Relaxed structures from a DFT study of the coincidence interface of Ru(0001) with two sheets of graphene

They can include metastable forms and reference structures, such as a clean host or a free molecule. Learned potentials proposed many of the starting structures, and made any amorphous part.

A periodic cell (C64Ru90), relaxed in r2SCAN+rVV10 with the first 45 atoms held:
154
Lattice="9.4387 2.3355 0 -6.7419 7.0064 0 -5.3935 1.557 21.6788" pbc="T T T"
Ru 5.035 4.871 1.448
Ru -0.351 0.195 1.466
Ru -1.702 2.534 1.462
Ru 0.983 2.532 1.466
Ru 3.683 2.532 1.462
Ru 6.394 2.53 1.463
Ru -3.055 4.883 1.463
Ru -0.362 4.872 1.47
Ru 2.329 4.864 1.463
Ru -4.403 7.214 1.466
Ru -1.703 7.209 1.47
Ru 0.991 7.202 1.47
Ru 3.686 7.211 1.462
C -5.752 7.985 19.749
C -0.696 2.728 19.846
C 1.661 3.314 19.847
C -5.076 5.262 19.831
C -6.424 5.65 19.846
C -4.065 6.236 19.847
C -6.762 7.011 19.794
C -8.11 7.398 19.847
C -4.403 7.597 19.794
C -3.393 8.57 19.846
C -8.447 8.761 19.831
C -6.09 9.347 19.794
C -3.732 9.931 19.831
C -3.054 2.145 19.86
C -5.752 2.925 19.87
C -3.391 3.509 19.87
C -4.739 3.899 19.86
C 4.023 3.898 19.86
C -2.381 4.481 19.947
C 2.339 5.649 19.947
C -10.808 8.178 19.87
C -1.033 9.153 19.947
C -1.033 4.089 19.961
C -7.434 4.677 19.961
C 1.326 4.673 19.962
C -0.021 5.062 20.034
C -2.72 5.847 19.962
C -9.119 6.428 19.962
C -1.71 6.819 20.034
C 0.657 7.403 20.034
C -2.046 8.182 19.961
C -0.358 6.428 20.097
Ru 0.988 0.982 3.511
Ru -3.057 3.318 3.497
Ru -0.361 3.314 3.51
Ru 2.338 3.315 3.505
Ru 5.034 3.318 3.501
Ru 7.733 3.316 3.507
Ru 0.991 5.65 3.507
Ru -4.403 5.651 3.504
Ru -1.712 5.651 3.502
Ru 3.687 5.65 3.504
Ru -3.055 7.991 3.51
Ru -0.357 7.99 3.508
Ru 2.339 7.987 3.508
Ru -1.71 2.542 5.635
Ru 0.987 2.542 5.643
Ru 3.685 2.542 5.644
Ru 6.38 2.541 5.638
Ru -0.361 4.876 5.638
Ru 2.339 4.877 5.64
Ru 5.032 4.878 5.631
Ru -7.102 7.212 5.646
Ru -4.403 7.212 5.636
Ru -1.708 7.213 5.639
Ru 0.989 7.21 5.642
Ru 3.688 7.21 5.636
Ru -3.057 4.875 5.654
Ru -1.711 0.987 7.771
Ru -3.057 3.321 7.77
Ru -0.364 3.323 7.787
Ru 2.336 3.323 7.772
Ru 5.033 3.323 7.771
Ru -4.405 5.657 7.772
Ru -1.71 5.659 7.768
Ru 0.989 5.658 7.772
Ru 3.688 5.657 7.786
Ru -5.756 7.995 7.775
Ru -3.056 7.994 7.785
Ru -0.36 7.995 7.774
Ru 2.336 7.993 7.767
Ru -1.716 2.547 9.905
Ru 0.986 2.549 9.904
Ru 3.686 2.55 9.914
Ru -5.75 4.883 9.9
Ru -3.058 4.882 9.918
Ru -0.37 4.886 9.904
Ru 2.338 4.882 9.909
Ru 5.038 4.887 9.907
Ru -7.107 7.218 9.908
Ru -4.404 7.212 9.898
Ru -1.708 7.213 9.906
Ru 0.99 7.218 9.906
Ru -0.368 9.555 9.911
Ru -0.371 3.332 12.04
Ru 2.331 3.329 12.027
Ru 5.02 3.327 12.04
Ru -3.055 3.377 12.039
Ru -4.367 5.641 12.029
Ru -7.092 5.668 12.02
Ru -1.749 5.652 12.048
Ru 0.989 5.665 12.048
Ru -8.46 7.987 12.03
Ru -5.765 8.007 12.011
Ru -3.05 7.999 12.031
Ru -0.349 7.99 12.045
Ru 3.687 5.671 12.055
Ru -4.409 7.22 14.025
Ru 0.964 2.533 14.074
Ru -4.408 2.57 14.084
Ru -1.74 2.575 14.074
Ru -5.691 4.882 14.083
Ru -0.384 4.906 14.058
Ru 2.296 4.875 14.067
Ru -7.107 7.229 14.105
Ru -1.696 7.239 14.084
Ru 1.039 7.213 14.056
Ru -0.356 9.545 14.07
Ru -3.05 9.569 14.126
C -4.456 7.328 16.242
C -4.482 2.29 16.326
C -2.09 2.879 16.338
C -5.485 6.352 16.302
C -9.524 7.507 16.331
C -7.158 8.116 16.269
C -8.512 8.515 16.267
C -4.799 8.712 16.31
C -6.139 9.121 16.346
C -2.443 9.271 16.34
C -1.432 10.253 16.308
C -3.456 3.266 16.353
C -5.153 4.992 16.418
C -6.849 6.741 16.355
C -3.102 6.923 16.436
C -3.787 9.692 16.39
C -3.787 4.613 16.487
C -2.088 7.89 16.472
C -1.082 3.847 16.608
C 2.609 4.046 16.644
C 3.612 5.013 16.609
C -2.782 5.571 16.601
C 0.265 3.46 16.656
C -6.167 4.034 16.672
C -7.853 5.774 16.673
C 0.248 8.496 16.672
C 1.266 4.422 16.848
C -1.431 5.193 16.756
C -0.759 7.523 16.78
C -0.424 6.167 16.938
C 1.932 6.757 16.851
C 0.925 5.781 16.989

A periodic cell (C64Ru90), relaxed in r2SCAN+rVV10 with the first 45 atoms held:
154
Lattice="9.4387 2.3355 0 -6.7419 7.0064 0 -5.3935 1.557 21.6788" pbc="T T T"
Ru 5.035 4.871 1.448
Ru -0.351 0.195 1.466
Ru -1.702 2.534 1.462
Ru 0.983 2.532 1.466
Ru 3.683 2.532 1.462
Ru 6.394 2.53 1.463
Ru -3.055 4.883 1.463
Ru -0.362 4.872 1.47
Ru 2.329 4.864 1.463
Ru -4.403 7.214 1.466
Ru -1.703 7.209 1.47
Ru 0.991 7.202 1.47
Ru 3.686 7.211 1.462
C -5.752 7.985 19.749
C -0.696 2.728 19.846
C 1.661 3.314 19.847
C -5.076 5.262 19.831
C -6.424 5.65 19.846
C -4.065 6.236 19.847
C -6.762 7.011 19.794
C -8.11 7.398 19.847
C -4.403 7.597 19.794
C -3.393 8.57 19.846
C -8.447 8.761 19.831
C -6.09 9.347 19.794
C -3.732 9.931 19.831
C -3.054 2.145 19.86
C -5.752 2.925 19.87
C -3.391 3.509 19.87
C -4.739 3.899 19.86
C 4.023 3.898 19.86
C -2.381 4.481 19.947
C 2.339 5.649 19.947
C -10.808 8.178 19.87
C -1.033 9.153 19.947
C -1.033 4.089 19.961
C -7.434 4.677 19.961
C 1.326 4.673 19.962
C -0.021 5.062 20.034
C -2.72 5.847 19.962
C -9.119 6.428 19.962
C -1.71 6.819 20.034
C 0.657 7.403 20.034
C -2.046 8.182 19.961
C -0.358 6.428 20.097
Ru 0.989 0.975 3.513
Ru -3.058 3.312 3.504
Ru -0.362 3.313 3.506
Ru 2.337 3.311 3.509
Ru 5.034 3.314 3.502
Ru 7.731 3.312 3.506
Ru -4.407 5.649 3.507
Ru -1.708 5.646 3.503
Ru 0.987 5.644 3.503
Ru 3.687 5.646 3.501
Ru -3.058 7.986 3.508
Ru -0.359 7.985 3.51
Ru 2.341 7.983 3.51
Ru -1.713 2.532 5.638
Ru 0.985 2.533 5.638
Ru 3.683 2.534 5.643
Ru 6.379 2.531 5.642
Ru -3.058 4.865 5.637
Ru 2.334 4.865 5.639
Ru 5.032 4.866 5.638
Ru -7.105 7.201 5.645
Ru -4.406 7.202 5.646
Ru -1.709 7.202 5.639
Ru 0.985 7.2 5.637
Ru 3.684 7.2 5.642
Ru -0.364 4.866 5.657
Ru -1.715 0.971 7.77
Ru -3.061 3.309 7.789
Ru -0.366 3.307 7.774
Ru 2.33 3.31 7.787
Ru 5.029 3.31 7.778
Ru -4.409 5.642 7.772
Ru -1.714 5.642 7.773
Ru 0.984 5.644 7.77
Ru 3.683 5.642 7.772
Ru -5.757 7.977 7.776
Ru -3.061 7.98 7.771
Ru -0.364 7.977 7.787
Ru 2.334 7.977 7.773
Ru -1.712 2.529 9.908
Ru 0.976 2.53 9.903
Ru 3.678 2.527 9.908
Ru -5.755 4.86 9.912
Ru -3.059 4.863 9.911
Ru -0.369 4.862 9.92
Ru 2.323 4.865 9.909
Ru 5.025 4.865 9.915
Ru -7.111 7.192 9.905
Ru -4.409 7.198 9.91
Ru -1.714 7.19 9.906
Ru 0.982 7.192 9.904
Ru -0.367 9.533 9.911
Ru -3.052 3.301 12.047
Ru 2.322 3.31 12.035
Ru 5.025 3.299 12.035
Ru -0.386 3.35 12.042
Ru -7.1 5.626 12.039
Ru 0.94 5.617 12.044
Ru 3.666 5.637 12.034
Ru -4.407 5.658 12.034
Ru -8.456 7.962 12.032
Ru -5.775 7.963 12.017
Ru -3.065 7.983 12.031
Ru -1.681 5.615 12.056
Ru -0.369 7.968 12.063
Ru 0.94 2.533 14.033
Ru -4.416 2.518 14.07
Ru -1.714 2.504 14.116
Ru -5.745 4.833 14.087
Ru 2.312 4.839 14.105
Ru -3.079 4.872 14.08
Ru -7.101 7.15 14.074
Ru -4.412 7.233 14.094
Ru -1.724 7.193 14.064
Ru 0.973 7.161 14.06
Ru -3.062 9.541 14.073
Ru -0.35 9.546 14.077
C 0.86 2.436 16.263
C -4.195 2.606 16.314
C -5.548 3.012 16.296
C -3.174 3.6 16.343
C -5.9 4.388 16.346
C 2.872 4.377 16.305
C -4.871 5.345 16.309
C -5.209 6.711 16.305
C -6.905 8.457 16.311
C -4.521 9.036 16.314
C -1.516 1.84 16.375
C 3.238 2.991 16.369
C -1.821 3.217 16.411
C -3.497 4.964 16.352
C -6.587 7.089 16.354
C -4.175 7.665 16.362
C 0.52 3.802 16.487
C 1.524 4.778 16.464
C -0.809 4.184 16.622
C -7.245 4.775 16.62
C -2.484 5.928 16.623
C -2.825 7.281 16.635
C -9.268 7.859 16.593
C -10.604 8.247 16.569
C -7.582 6.128 16.673
C 1.192 6.136 16.692
C -2.173 9.612 16.651
C -1.147 5.53 16.787
C -8.922 6.511 16.824
C -1.835 8.258 16.836
C -0.148 6.511 16.89
C -0.488 7.874 16.958

A periodic cell (C64Ru92), relaxed in r2SCAN+rVV10 with the first 45 atoms held:
156
Lattice="9.4387 2.3355 0 -6.7419 7.0064 0 -5.3935 1.557 21.6788" pbc="T T T"
Ru 5.035 4.871 1.448
Ru -0.351 0.195 1.466
Ru -1.702 2.534 1.462
Ru 0.983 2.532 1.466
Ru 3.683 2.532 1.462
Ru 6.394 2.53 1.463
Ru -3.055 4.883 1.463
Ru -0.362 4.872 1.47
Ru 2.329 4.864 1.463
Ru -4.403 7.214 1.466
Ru -1.703 7.209 1.47
Ru 0.991 7.202 1.47
Ru 3.686 7.211 1.462
C -5.752 7.985 19.749
C -0.696 2.728 19.846
C 1.661 3.314 19.847
C -5.076 5.262 19.831
C -6.424 5.65 19.846
C -4.065 6.236 19.847
C -6.762 7.011 19.794
C -8.11 7.398 19.847
C -4.403 7.597 19.794
C -3.393 8.57 19.846
C -8.447 8.761 19.831
C -6.09 9.347 19.794
C -3.732 9.931 19.831
C -3.054 2.145 19.86
C -5.752 2.925 19.87
C -3.391 3.509 19.87
C -4.739 3.899 19.86
C 4.023 3.898 19.86
C -2.381 4.481 19.947
C 2.339 5.649 19.947
C -10.808 8.178 19.87
C -1.033 9.153 19.947
C -1.033 4.089 19.961
C -7.434 4.677 19.961
C 1.326 4.673 19.962
C -0.021 5.062 20.034
C -2.72 5.847 19.962
C -9.119 6.428 19.962
C -1.71 6.819 20.034
C 0.657 7.403 20.034
C -2.046 8.182 19.961
C -0.358 6.428 20.097
Ru 0.99 0.981 3.498
Ru -3.057 3.316 3.491
Ru -0.361 3.315 3.497
Ru 2.337 3.314 3.493
Ru 5.036 3.318 3.489
Ru 7.733 3.315 3.493
Ru 0.99 5.65 3.496
Ru -4.404 5.652 3.496
Ru -1.709 5.652 3.493
Ru 3.688 5.651 3.488
Ru -3.055 7.989 3.495
Ru -0.358 7.989 3.495
Ru 2.342 7.986 3.495
Ru -1.709 2.54 5.613
Ru 0.988 2.543 5.614
Ru 3.687 2.541 5.616
Ru 6.382 2.541 5.615
Ru -3.054 4.875 5.619
Ru -0.36 4.878 5.622
Ru 2.34 4.877 5.614
Ru 5.034 4.878 5.61
Ru -7.103 7.209 5.615
Ru -4.403 7.211 5.617
Ru -1.707 7.213 5.622
Ru 0.99 7.21 5.619
Ru 3.687 7.208 5.617
Ru -1.707 0.986 7.732
Ru -3.058 3.322 7.74
Ru -0.362 3.321 7.74
Ru 2.334 3.326 7.731
Ru 5.034 3.327 7.732
Ru -4.4 5.649 7.738
Ru -1.706 5.659 7.742
Ru 0.988 5.654 7.74
Ru 3.688 5.657 7.741
Ru -5.758 7.994 7.734
Ru -3.059 7.996 7.74
Ru -0.361 7.997 7.746
Ru 2.344 7.994 7.734
Ru -1.719 2.548 9.848
Ru 3.684 2.575 9.848
Ru -4.428 7.195 9.827
Ru 1.009 7.216 9.831
Ru 0.996 2.546 9.854
Ru -5.746 4.883 9.868
Ru -3.06 4.876 9.873
Ru -0.356 4.877 9.868
Ru 2.341 4.88 9.865
Ru 5.036 4.883 9.874
Ru -7.111 7.221 9.857
Ru -1.711 7.224 9.863
Ru -0.366 9.58 9.857
Ru -3.169 8.039 11.876
Ru -0.28 8.041 11.901
Ru -3.046 3.331 12.011
Ru -0.368 3.292 11.958
Ru 2.332 3.339 11.994
Ru 5.016 3.319 12.001
Ru -7.098 5.659 11.99
Ru -4.393 5.662 12.01
Ru -1.704 5.655 11.996
Ru 0.997 5.681 11.981
Ru 3.691 5.673 12.003
Ru -8.446 8.013 12.001
Ru -5.764 7.982 11.962
Ru -1.753 7.576 13.765
Ru -4.404 2.547 14.029
Ru 0.959 2.529 14.048
Ru -0.214 4.771 13.969
Ru 2.32 4.9 14.043
Ru -4.387 7.224 14.033
Ru 0.953 7.204 14.033
Ru -1.707 2.574 14.081
Ru -5.726 4.877 14.067
Ru -3.101 4.85 14.077
Ru -7.095 7.187 14.082
Ru -0.314 9.586 14.085
Ru -3.117 9.584 14.173
Ru -1.336 6.216 15.455
C -4.403 2.339 16.299
C -5.413 6.405 16.336
C -6.786 6.787 16.342
C -4.368 7.371 16.342
C -7.093 8.171 16.284
C -8.444 8.567 16.34
C -4.728 8.758 16.313
C -6.078 9.186 16.344
C -5.086 5.045 16.437
C -9.457 7.545 16.398
C -3.716 9.738 16.389
C -1.361 10.291 16.379
C -3.375 3.311 16.484
C 3.676 5.063 16.544
C -2.37 9.315 16.526
C -2.015 2.92 16.564
C -6.104 4.084 16.638
C 2.666 4.105 16.601
C -3.706 4.664 16.565
C -7.782 5.823 16.734
C 0.332 3.492 16.842
C -3.059 6.997 16.843
C 0.321 8.545 16.792
C 2.004 6.804 16.912
C -2.052 7.983 16.925
C -1.012 3.849 16.981
C 1.344 4.463 16.953
C -2.727 5.617 16.998
C -0.687 7.593 17.108
C 1.025 5.82 17.161
C -1.376 5.193 17.307
C -0.334 6.204 17.343

A periodic cell (C64Ru92), relaxed in r2SCAN+rVV10 with the first 45 atoms held:
156
Lattice="9.4387 2.3355 0 -6.7419 7.0064 0 -5.3935 1.557 21.6788" pbc="T T T"
Ru 5.035 4.871 1.448
Ru -0.351 0.195 1.466
Ru -1.702 2.534 1.462
Ru 0.983 2.532 1.466
Ru 3.683 2.532 1.462
Ru 6.394 2.53 1.463
Ru -3.055 4.883 1.463
Ru -0.362 4.872 1.47
Ru 2.329 4.864 1.463
Ru -4.403 7.214 1.466
Ru -1.703 7.209 1.47
Ru 0.991 7.202 1.47
Ru 3.686 7.211 1.462
C -5.752 7.985 19.749
C -0.696 2.728 19.846
C 1.661 3.314 19.847
C -5.076 5.262 19.831
C -6.424 5.65 19.846
C -4.065 6.236 19.847
C -6.762 7.011 19.794
C -8.11 7.398 19.847
C -4.403 7.597 19.794
C -3.393 8.57 19.846
C -8.447 8.761 19.831
C -6.09 9.347 19.794
C -3.732 9.931 19.831
C -3.054 2.145 19.86
C -5.752 2.925 19.87
C -3.391 3.509 19.87
C -4.739 3.899 19.86
C 4.023 3.898 19.86
C -2.381 4.481 19.947
C 2.339 5.649 19.947
C -10.808 8.178 19.87
C -1.033 9.153 19.947
C -1.033 4.089 19.961
C -7.434 4.677 19.961
C 1.326 4.673 19.962
C -0.021 5.062 20.034
C -2.72 5.847 19.962
C -9.119 6.428 19.962
C -1.71 6.819 20.034
C 0.657 7.403 20.034
C -2.046 8.182 19.961
C -0.358 6.428 20.097
Ru 0.99 0.982 3.498
Ru -3.057 3.318 3.491
Ru -0.361 3.316 3.498
Ru 2.337 3.316 3.493
Ru 5.035 3.319 3.489
Ru 7.733 3.317 3.493
Ru -4.404 5.653 3.496
Ru -1.709 5.654 3.493
Ru 0.99 5.651 3.496
Ru 3.687 5.652 3.488
Ru -3.056 7.99 3.495
Ru -0.358 7.99 3.495
Ru 2.341 7.988 3.495
Ru -1.71 2.543 5.613
Ru 0.987 2.546 5.614
Ru 3.686 2.544 5.615
Ru 6.381 2.544 5.615
Ru -3.055 4.878 5.619
Ru -0.361 4.881 5.622
Ru 2.339 4.88 5.614
Ru 5.033 4.881 5.61
Ru -7.104 7.212 5.615
Ru -4.404 7.214 5.617
Ru -1.708 7.216 5.623
Ru 0.989 7.213 5.619
Ru 3.686 7.211 5.617
Ru -1.709 0.991 7.732
Ru -3.059 3.327 7.739
Ru -0.363 3.325 7.74
Ru 2.332 3.331 7.731
Ru 5.033 3.331 7.732
Ru -4.401 5.653 7.738
Ru -1.707 5.664 7.742
Ru 0.986 5.658 7.74
Ru 3.686 5.661 7.74
Ru -5.76 7.999 7.733
Ru -3.06 8 7.74
Ru -0.363 8.001 7.746
Ru 2.342 7.999 7.734
Ru -1.721 2.554 9.848
Ru 3.682 2.581 9.848
Ru -4.43 7.201 9.827
Ru 1.007 7.221 9.83
Ru 0.993 2.552 9.854
Ru -5.748 4.889 9.868
Ru -3.062 4.882 9.873
Ru -0.358 4.882 9.868
Ru 2.339 4.886 9.865
Ru 5.034 4.888 9.874
Ru -7.113 7.227 9.857
Ru -1.713 7.229 9.863
Ru -0.368 9.586 9.857
Ru -3.171 8.045 11.876
Ru -0.281 8.048 11.9
Ru -3.049 3.337 12.01
Ru -0.371 3.298 11.958
Ru 2.328 3.345 11.994
Ru 5.014 3.326 12
Ru -7.1 5.666 11.99
Ru -4.396 5.669 12.01
Ru -1.706 5.662 11.995
Ru 0.995 5.687 11.98
Ru 3.688 5.679 12.003
Ru -8.449 8.02 12.001
Ru -5.767 7.989 11.962
Ru -1.754 7.585 13.764
Ru 0.957 2.536 14.049
Ru -4.406 2.555 14.029
Ru -0.217 4.778 13.969
Ru 2.318 4.907 14.043
Ru -4.389 7.231 14.034
Ru 0.95 7.211 14.032
Ru -1.71 2.581 14.081
Ru -5.729 4.883 14.067
Ru -3.104 4.857 14.074
Ru -7.097 7.194 14.081
Ru -0.316 9.594 14.086
Ru -3.119 9.591 14.17
Ru -1.343 6.223 15.455
C -4.406 2.35 16.3
C -5.416 6.415 16.34
C -6.79 6.797 16.342
C -4.372 7.382 16.346
C -7.097 8.181 16.284
C -8.448 8.578 16.344
C -4.731 8.768 16.314
C -6.082 9.196 16.345
C -5.088 5.056 16.445
C -9.46 7.556 16.399
C -3.72 9.748 16.387
C -1.364 10.302 16.378
C -3.379 3.322 16.496
C 3.672 5.073 16.542
C -2.373 9.325 16.524
C -2.019 2.93 16.574
C -6.108 4.095 16.639
C 2.662 4.115 16.597
C -3.711 4.673 16.579
C -7.785 5.834 16.735
C 0.329 3.503 16.842
C -3.062 7.008 16.845
C 0.317 8.556 16.793
C 2 6.814 16.912
C -2.055 7.994 16.923
C -1.015 3.859 16.984
C 1.341 4.474 16.951
C -2.73 5.627 17.004
C -0.69 7.604 17.107
C 1.022 5.831 17.16
C -1.379 5.204 17.31
C -0.337 6.214 17.341

A slab (C64Ru91), relaxed in r2SCAN+rVV10 with the first 45 atoms held:
155
Lattice="9.4387 2.3355 0 -6.7419 7.0064 0 0 0 32.539" pbc="T T F"
C 2.339 0.591 10.025
C 0.99 0.978 9.98
C 0.652 2.34 10.025
C 9.419 2.34 10.025
C 3.349 1.563 10.077
C -0.696 2.728 10.077
C 8.071 2.728 10.077
C 3.01 2.925 10.062
C 1.661 3.314 10.077
C 5.372 3.507 10.101
C 4.023 3.898 10.091
C 7.733 4.09 10.062
C 6.384 4.48 10.091
C 3.686 5.261 10.101
C 6.048 5.844 10.101
C -4.065 6.236 10.077
C 4.699 6.234 10.091
C 4.363 7.598 10.062
C 3.014 7.985 10.077
C 4.696 1.175 10.192
C 7.061 1.757 10.193
C 5.709 2.147 10.178
C -1.033 4.089 10.192
C -2.381 4.481 10.178
C 1.326 4.673 10.193
C 2.339 5.649 10.178
C -2.72 5.847 10.193
C 2.005 7.013 10.192
C -0.021 5.062 10.264
C -0.358 6.428 10.328
C -1.71 6.819 10.264
C 0.657 7.403 10.264
Ru -0.355 1.76 13.379
Ru 2.339 1.753 13.379
Ru 5.035 1.762 13.372
Ru -1.71 4.089 13.372
Ru 1.001 4.087 13.373
Ru 3.694 4.088 13.376
Ru 6.384 4.1 13.376
Ru -5.756 6.429 13.379
Ru -3.065 6.421 13.373
Ru -0.358 6.428 13.358
Ru 2.343 6.426 13.372
Ru 5.028 6.424 13.376
Ru 0.99 8.775 13.373
C 2.281 0.589 6.764
C 4.641 1.173 6.796
C -0.415 1.368 6.763
C 7.001 1.757 6.797
C 1.944 1.952 6.762
C 0.596 2.341 6.764
C 9.361 2.341 6.765
C 4.304 2.536 6.784
C 2.956 2.925 6.774
C -2.101 3.119 6.784
C 6.664 3.12 6.785
C 5.315 3.509 6.785
C 0.259 3.703 6.786
C -1.089 4.093 6.796
C 7.675 4.093 6.775
C 2.619 4.287 6.784
C 1.27 4.676 6.796
C -3.786 4.871 6.783
C 4.978 4.871 6.782
C 3.63 5.26 6.785
C -1.427 5.455 6.81
C -2.775 5.844 6.796
C 5.99 5.844 6.784
C 0.933 6.039 6.811
C -0.415 6.428 6.818
C -5.472 6.623 6.762
C 3.293 6.623 6.784
C 1.944 7.012 6.797
C -3.112 7.207 6.786
C 4.304 7.596 6.774
C -0.752 7.791 6.811
C 1.607 8.374 6.787
Ru -1.707 2.538 15.417
Ru 0.992 2.537 15.415
Ru 3.689 2.535 15.417
Ru 6.383 2.537 15.415
Ru 9.078 2.536 15.415
Ru -3.056 4.87 15.416
Ru -0.358 4.872 15.41
Ru 2.34 4.871 15.416
Ru 5.035 4.871 15.421
Ru -4.403 7.204 15.415
Ru -1.705 7.205 15.41
Ru 0.989 7.206 15.41
Ru 3.685 7.204 15.417
Ru -0.358 1.757 17.549
Ru 2.339 1.756 17.549
Ru 5.036 1.755 17.548
Ru -1.705 4.094 17.548
Ru 0.989 4.093 17.547
Ru -5.752 6.428 17.549
Ru -3.054 6.428 17.547
Ru -0.358 6.428 17.545
Ru 2.337 6.428 17.548
Ru 0.99 8.762 17.547
Ru 3.686 4.092 17.55
Ru 6.384 4.092 17.55
Ru 5.035 6.428 17.55
Ru -1.707 2.536 19.682
Ru 0.99 2.536 19.681
Ru 3.687 2.535 19.682
Ru 6.384 2.535 19.682
Ru 9.08 2.535 19.681
Ru -3.055 4.871 19.682
Ru -0.358 4.871 19.682
Ru 2.338 4.871 19.682
Ru 5.035 4.871 19.683
Ru -4.403 7.206 19.681
Ru -1.706 7.206 19.682
Ru 0.99 7.206 19.682
Ru 3.686 7.206 19.682
Ru -0.358 1.757 21.818
Ru 2.339 1.757 21.818
Ru 5.035 1.757 21.818
Ru -1.707 4.093 21.818
Ru 0.99 4.092 21.818
Ru 3.687 4.092 21.818
Ru 6.384 4.092 21.818
Ru -5.752 6.428 21.818
Ru -3.055 6.428 21.818
Ru -0.358 6.428 21.818
Ru 2.338 6.428 21.818
Ru 5.035 6.428 21.818
Ru 0.99 8.764 21.818
Ru -1.707 2.535 23.95
Ru 0.99 2.536 23.95
Ru 3.687 2.535 23.95
Ru 6.384 2.535 23.95
Ru 9.08 2.535 23.95
Ru -3.055 4.871 23.95
Ru -0.358 4.871 23.95
Ru 2.338 4.871 23.95
Ru 5.035 4.871 23.95
Ru -4.403 7.206 23.95
Ru -1.707 7.206 23.95
Ru 0.99 7.206 23.95
Ru 3.687 7.207 23.95
Ru -0.359 1.757 25.992
Ru 2.339 1.757 25.992
Ru 5.035 1.757 25.992
Ru -1.707 4.092 25.992
Ru 0.99 4.092 25.992
Ru 3.687 4.092 25.992
Ru 6.384 4.093 25.992
Ru -5.752 6.428 25.992
Ru -3.055 6.428 25.992
Ru -0.358 6.428 25.992
Ru 2.338 6.428 25.992
Ru 5.035 6.428 25.992
Ru 0.99 8.763 25.992

A slab (C64Ru91), relaxed in r2SCAN+rVV10 with the first 45 atoms held:
155
Lattice="9.4387 2.3355 0 -6.7419 7.0064 0 0 0 32.6763" pbc="T T F"
C 2.339 0.591 12.247
C 0.99 0.978 12.202
C 0.652 2.34 12.247
C 9.419 2.34 12.247
C 3.349 1.563 12.299
C -0.696 2.728 12.299
C 8.071 2.728 12.3
C 3.01 2.925 12.284
C 1.661 3.314 12.3
C 5.372 3.507 12.323
C 4.023 3.898 12.313
C 7.733 4.09 12.284
C 6.384 4.48 12.313
C 3.686 5.261 12.323
C 6.048 5.844 12.323
C -4.065 6.236 12.3
C 4.699 6.234 12.313
C 4.363 7.598 12.284
C 3.014 7.985 12.299
C 4.696 1.175 12.414
C 7.061 1.757 12.415
C 5.709 2.147 12.4
C -1.033 4.089 12.414
C -2.381 4.481 12.4
C 1.326 4.673 12.415
C 2.339 5.649 12.4
C -2.72 5.847 12.415
C 2.005 7.013 12.414
C -0.021 5.062 12.487
C -1.71 6.819 12.487
C 0.657 7.403 12.487
C -0.358 6.428 12.55
Ru -0.355 1.76 15.601
Ru 2.339 1.753 15.601
Ru 5.035 1.762 15.594
Ru -1.71 4.089 15.594
Ru 1.001 4.087 15.595
Ru 3.694 4.088 15.598
Ru 6.384 4.1 15.598
Ru -5.756 6.429 15.601
Ru -3.065 6.421 15.595
Ru -0.358 6.428 15.58
Ru 2.343 6.426 15.594
Ru 5.028 6.424 15.598
Ru 0.99 8.775 15.595
Ru -0.535 5.304 6.241
Ru 0.588 7.343 6.2
Ru 4.517 4.954 6.304
Ru 8.891 2.229 6.464
Ru 3.526 2.64 6.63
Ru 6.242 2.792 6.634
Ru -4.655 7.265 6.595
Ru -1.791 2.594 6.691
Ru -3.221 4.765 6.671
Ru 3.544 7.182 6.721
Ru 0.716 2.432 6.823
Ru 1.899 4.819 6.794
Ru -2.025 7.261 6.972
C 4.971 4.937 8.359
C 5.347 3.536 8.499
C -3.41 3.598 8.524
C 2.303 0.648 8.627
C 9.312 2.366 8.589
C 4.312 2.569 8.63
C -5.469 6.69 8.566
C 4.305 7.652 8.632
C -0.399 1.441 8.687
C -1.754 1.826 8.655
C 1.927 2.031 8.702
C 2.958 2.996 8.651
C 6.683 3.124 8.696
C -3.741 4.953 8.704
C 3.614 5.333 8.655
C -2.054 3.208 8.762
C 2.584 4.377 8.78
C 3.261 6.703 8.809
C 0.589 2.427 8.919
C -3.076 7.259 8.913
C 4.69 1.216 8.954
C -2.735 5.902 9.046
C 7.016 1.819 9.208
C 0.256 3.778 9.248
C -1.083 4.161 9.248
C 1.263 4.759 9.185
C 1.613 8.437 9.151
C 1.947 7.093 9.252
C -1.414 5.511 9.373
C 0.95 6.121 9.425
C -0.727 7.865 9.352
C -0.404 6.498 9.513
Ru -1.707 2.538 17.638
Ru 0.992 2.537 17.635
Ru 3.69 2.535 17.637
Ru 6.383 2.537 17.636
Ru 9.078 2.536 17.635
Ru -3.056 4.87 17.636
Ru -0.358 4.873 17.63
Ru 2.34 4.871 17.636
Ru 5.035 4.871 17.642
Ru -4.403 7.204 17.635
Ru -1.705 7.205 17.63
Ru 0.988 7.206 17.63
Ru 3.685 7.204 17.637
Ru -0.358 1.757 19.769
Ru 2.339 1.756 19.769
Ru 5.036 1.755 19.767
Ru -1.706 4.094 19.767
Ru 0.989 4.093 19.767
Ru 3.686 4.092 19.77
Ru 6.384 4.092 19.77
Ru -5.752 6.428 19.769
Ru -3.054 6.428 19.767
Ru -0.358 6.428 19.764
Ru 2.337 6.428 19.767
Ru 5.035 6.428 19.77
Ru 0.99 8.762 19.767
Ru -1.706 2.536 21.914
Ru 0.99 2.536 21.913
Ru 3.687 2.535 21.913
Ru 6.384 2.535 21.913
Ru 9.08 2.535 21.913
Ru -3.055 4.871 21.913
Ru -0.358 4.871 21.913
Ru 2.338 4.871 21.913
Ru 5.035 4.871 21.914
Ru -4.403 7.206 21.913
Ru -1.706 7.206 21.913
Ru 0.99 7.206 21.913
Ru 3.686 7.206 21.914
Ru -0.358 1.757 24.044
Ru 2.338 1.757 24.044
Ru 5.035 1.757 24.045
Ru -1.706 4.092 24.045
Ru 0.99 4.092 24.045
Ru 3.687 4.092 24.045
Ru 6.384 4.092 24.045
Ru -5.752 6.428 24.044
Ru -3.055 6.428 24.045
Ru -0.358 6.428 24.045
Ru 2.338 6.428 24.045
Ru 5.035 6.428 24.045
Ru 0.99 8.763 24.045
Ru -1.707 2.535 26.086
Ru 0.99 2.535 26.086
Ru 3.686 2.535 26.086
Ru 6.384 2.535 26.086
Ru 9.081 2.535 26.086
Ru -3.055 4.871 26.086
Ru -0.358 4.871 26.086
Ru 2.338 4.871 26.086
Ru 5.035 4.871 26.086
Ru -4.403 7.207 26.086
Ru -1.707 7.206 26.086
Ru 0.99 7.206 26.086
Ru 3.687 7.207 26.086
